Relaxed structures from a DFT study of Al(N(CH3)2)Br adsorbed on Al-terminated γ-TiAl(110)

They can include metastable forms and reference structures, such as a clean host or a free molecule. Learned potentials proposed many of the starting structures, and made any amorphous part.

A slab (Al49BrC2H6NTi36), relaxed in rev-vdW-DF2 with the first 48 atoms held:
95
Lattice="12.1905 0 0 -4.0635 11.2331 0 0 0 27.5" pbc="T T F"
Al 0 1.404 6
Al 4.064 1.404 6
Al 8.127 1.404 6
Al 0 4.212 6
Al 4.064 4.212 6
Al 8.127 4.212 6
Al 0 7.021 6
Al 4.064 7.021 6
Al 8.127 7.021 6
Al 0 9.829 6
Al 4.064 9.829 6
Al 8.127 9.829 6
Ti 2.032 0 7.404
Ti 6.095 0 7.404
Ti 10.159 0 7.404
Ti 2.032 2.808 7.404
Ti 6.095 2.808 7.404
Ti 10.159 2.808 7.404
Ti -2.032 5.617 7.404
Ti 2.032 5.617 7.404
Ti 6.095 5.617 7.404
Ti -2.032 8.425 7.404
Ti 2.032 8.425 7.404
Ti 6.095 8.425 7.404
Al 0 1.404 8.808
Al 4.064 1.404 8.808
Al 8.127 1.404 8.808
Al 0 4.212 8.808
Al 4.064 4.212 8.808
Al 8.127 4.212 8.808
Al 0 7.021 8.808
Al 4.064 7.021 8.808
Al 8.127 7.021 8.808
Al 0 9.829 8.808
Al 4.064 9.829 8.808
Al 8.127 9.829 8.808
Ti 2.032 0 10.212
Ti 6.095 0 10.212
Ti 10.159 0 10.212
Ti 2.032 2.808 10.212
Ti 6.095 2.808 10.212
Ti 10.159 2.808 10.212
Ti -2.032 5.617 10.212
Ti 2.032 5.617 10.212
Ti 6.095 5.617 10.212
Ti -2.032 8.425 10.212
Ti 2.032 8.425 10.212
Ti 6.095 8.425 10.212
Al -0.001 1.404 11.631
Al 4.06 1.393 11.639
Al 8.129 1.409 11.634
Al 0.005 4.217 11.635
Al 4.06 4.203 11.632
Al 8.126 4.219 11.635
Al 0.007 7.027 11.636
Al 4.063 7.017 11.625
Al 8.129 7.021 11.63
Al -0.006 9.827 11.645
Al 4.069 9.84 11.63
Al 8.122 9.825 11.653
Ti 2.034 2.791 13.044
Ti 6.096 2.807 13.043
Ti 10.153 2.834 13.036
Ti -2.002 5.632 13.048
Ti 2.046 5.615 13.043
Ti 6.064 5.614 13.042
Ti 2.076 8.431 13.039
Ti 6.062 8.432 13.037
Ti 10.165 0.008 13.06
Ti -2.045 8.418 13.072
Ti -2.057 11.212 13.071
Ti 2.048 11.231 13.059
Al -0.024 1.436 14.338
Al 8.064 6.996 14.311
Al 4.069 1.392 14.365
Al 8.136 1.42 14.364
Al 0.016 4.221 14.363
Al 4.059 4.199 14.361
Al 8.119 4.228 14.357
Al 0.079 7.02 14.378
Al 4.061 7.019 14.368
Al 0.057 9.82 14.367
Al 4.083 9.84 14.38
Al 7.997 9.87 14.558
Al -2.13 8.472 15.682
N 8.645 9.591 16.465
H 1.767 0.076 16.552
H 7.283 7.994 16.841
C -3.039 10.786 17.173
C 7.681 8.891 17.342
H 0.199 0.254 17.392
Br -0.985 7.534 17.51
H 6.828 9.552 17.578
H -2.565 10.495 18.126
H 8.165 8.581 18.283

A slab (Al49BrC2H6NTi36), relaxed in rev-vdW-DF2 with the first 48 atoms held:
95
Lattice="12.1905 0 0 -4.0635 11.2331 0 0 0 27.5" pbc="T T F"
Al 0 1.404 6
Al 4.064 1.404 6
Al 8.127 1.404 6
Al 0 4.212 6
Al 4.064 4.212 6
Al 8.127 4.212 6
Al 0 7.021 6
Al 4.064 7.021 6
Al 8.127 7.021 6
Al 0 9.829 6
Al 4.064 9.829 6
Al 8.127 9.829 6
Ti 2.032 0 7.404
Ti 6.095 0 7.404
Ti 10.159 0 7.404
Ti 2.032 2.808 7.404
Ti 6.095 2.808 7.404
Ti 10.159 2.808 7.404
Ti -2.032 5.617 7.404
Ti 2.032 5.617 7.404
Ti 6.095 5.617 7.404
Ti -2.032 8.425 7.404
Ti 2.032 8.425 7.404
Ti 6.095 8.425 7.404
Al 0 1.404 8.808
Al 4.064 1.404 8.808
Al 8.127 1.404 8.808
Al 0 4.212 8.808
Al 4.064 4.212 8.808
Al 8.127 4.212 8.808
Al 0 7.021 8.808
Al 4.064 7.021 8.808
Al 8.127 7.021 8.808
Al 0 9.829 8.808
Al 4.064 9.829 8.808
Al 8.127 9.829 8.808
Ti 2.032 0 10.212
Ti 6.095 0 10.212
Ti 10.159 0 10.212
Ti 2.032 2.808 10.212
Ti 6.095 2.808 10.212
Ti 10.159 2.808 10.212
Ti -2.032 5.617 10.212
Ti 2.032 5.617 10.212
Ti 6.095 5.617 10.212
Ti -2.032 8.425 10.212
Ti 2.032 8.425 10.212
Ti 6.095 8.425 10.212
Al 0.004 1.415 11.64
Al 4.065 1.404 11.631
Al 8.125 1.399 11.634
Al 0.007 4.214 11.646
Al 8.121 4.201 11.63
Al -0.007 7.014 11.636
Al 4.062 7.021 11.63
Al 8.127 7.024 11.625
Al -0.005 9.824 11.635
Al 4.065 9.823 11.635
Al 8.13 9.839 11.631
Al 4.068 4.216 11.653
Ti 2.03 0.017 13.044
Ti 10.158 0.001 13.043
Ti 6.127 5.609 13.037
Ti 10.113 5.61 13.04
Ti -2.046 8.425 13.043
Ti 2.003 8.409 13.049
Ti 6.126 8.428 13.042
Ti 2.038 11.206 13.036
Ti 2.058 2.829 13.072
Ti 6.089 2.799 13.059
Ti 10.142 2.811 13.059
Ti 2.047 5.622 13.073
Al 4.088 1.371 14.339
Al 4.127 7.046 14.312
Al -0.005 1.416 14.366
Al 8.118 1.388 14.364
Al -0.057 4.221 14.368
Al 8.107 4.201 14.38
Al -0.078 7.021 14.378
Al 8.128 7.022 14.368
Al -0.016 9.819 14.363
Al 4.072 9.813 14.357
Al 8.132 9.842 14.361
Al 4.197 4.17 14.56
Al 2.131 5.564 15.683
N 3.551 4.45 16.467
H 2.311 2.725 16.556
H 4.909 6.051 16.839
C 3.049 3.254 17.177
C 4.513 5.154 17.342
H 3.878 2.557 17.399
Br 0.988 6.5 17.513
H 5.368 4.497 17.58
H 2.572 3.545 18.129
H 4.028 5.465 18.283

A slab (Al49BrC2H6NTi36), relaxed in rev-vdW-DF2 with the first 48 atoms held:
95
Lattice="12.1905 0 0 -4.0635 11.2331 0 0 0 27.5" pbc="T T F"
Al 0 1.404 6
Al 4.064 1.404 6
Al 8.127 1.404 6
Al 0 4.212 6
Al 4.064 4.212 6
Al 8.127 4.212 6
Al 0 7.021 6
Al 4.064 7.021 6
Al 8.127 7.021 6
Al 0 9.829 6
Al 4.064 9.829 6
Al 8.127 9.829 6
Ti 2.032 0 7.404
Ti 6.095 0 7.404
Ti 10.159 0 7.404
Ti 2.032 2.808 7.404
Ti 6.095 2.808 7.404
Ti 10.159 2.808 7.404
Ti -2.032 5.617 7.404
Ti 2.032 5.617 7.404
Ti 6.095 5.617 7.404
Ti -2.032 8.425 7.404
Ti 2.032 8.425 7.404
Ti 6.095 8.425 7.404
Al 0 1.404 8.808
Al 4.064 1.404 8.808
Al 8.127 1.404 8.808
Al 0 4.212 8.808
Al 4.064 4.212 8.808
Al 8.127 4.212 8.808
Al 0 7.021 8.808
Al 4.064 7.021 8.808
Al 8.127 7.021 8.808
Al 0 9.829 8.808
Al 4.064 9.829 8.808
Al 8.127 9.829 8.808
Ti 2.032 0 10.212
Ti 6.095 0 10.212
Ti 10.159 0 10.212
Ti 2.032 2.808 10.212
Ti 6.095 2.808 10.212
Ti 10.159 2.808 10.212
Ti -2.032 5.617 10.212
Ti 2.032 5.617 10.212
Ti 6.095 5.617 10.212
Ti -2.032 8.425 10.212
Ti 2.032 8.425 10.212
Ti 6.095 8.425 10.212
Al 4.057 1.402 11.646
Al 8.132 1.416 11.63
Al -0.001 4.213 11.631
Al 4.06 4.201 11.64
Al 8.129 4.218 11.633
Al 0.005 7.026 11.635
Al 4.06 7.011 11.632
Al 8.126 7.027 11.635
Al 0.007 9.835 11.636
Al 4.063 9.825 11.625
Al 8.129 9.829 11.629
Al -0.005 1.4 11.652
Ti 6.14 0.006 13.04
Ti 10.126 0.007 13.036
Ti -2.038 5.643 13.035
Ti 2.033 5.599 13.044
Ti 6.096 5.615 13.043
Ti -2.002 8.441 13.048
Ti 2.046 8.424 13.043
Ti 6.064 8.421 13.042
Ti 2.005 2.787 13.072
Ti 6.112 2.806 13.059
Ti 10.165 2.817 13.059
Ti -2.046 11.227 13.073
Al -0.025 4.244 14.339
Al 8.064 9.804 14.31
Al 4.12 1.396 14.368
Al 8.147 1.415 14.38
Al 4.069 4.2 14.366
Al 8.136 4.229 14.364
Al 0.016 7.03 14.363
Al 4.059 7.007 14.361
Al 8.118 7.036 14.357
Al 0.078 9.828 14.379
Al 4.062 9.827 14.368
Al -0.133 1.445 14.557
Al 1.931 0.051 15.684
N 0.508 1.163 16.464
H 1.748 2.889 16.563
H 7.281 10.791 16.832
C 1.004 2.36 17.178
C 11.734 0.457 17.335
H 0.174 3.057 17.394
Br -0.991 10.348 17.514
H 10.875 1.112 17.566
H 1.474 2.069 18.133
H 0.023 0.151 18.28
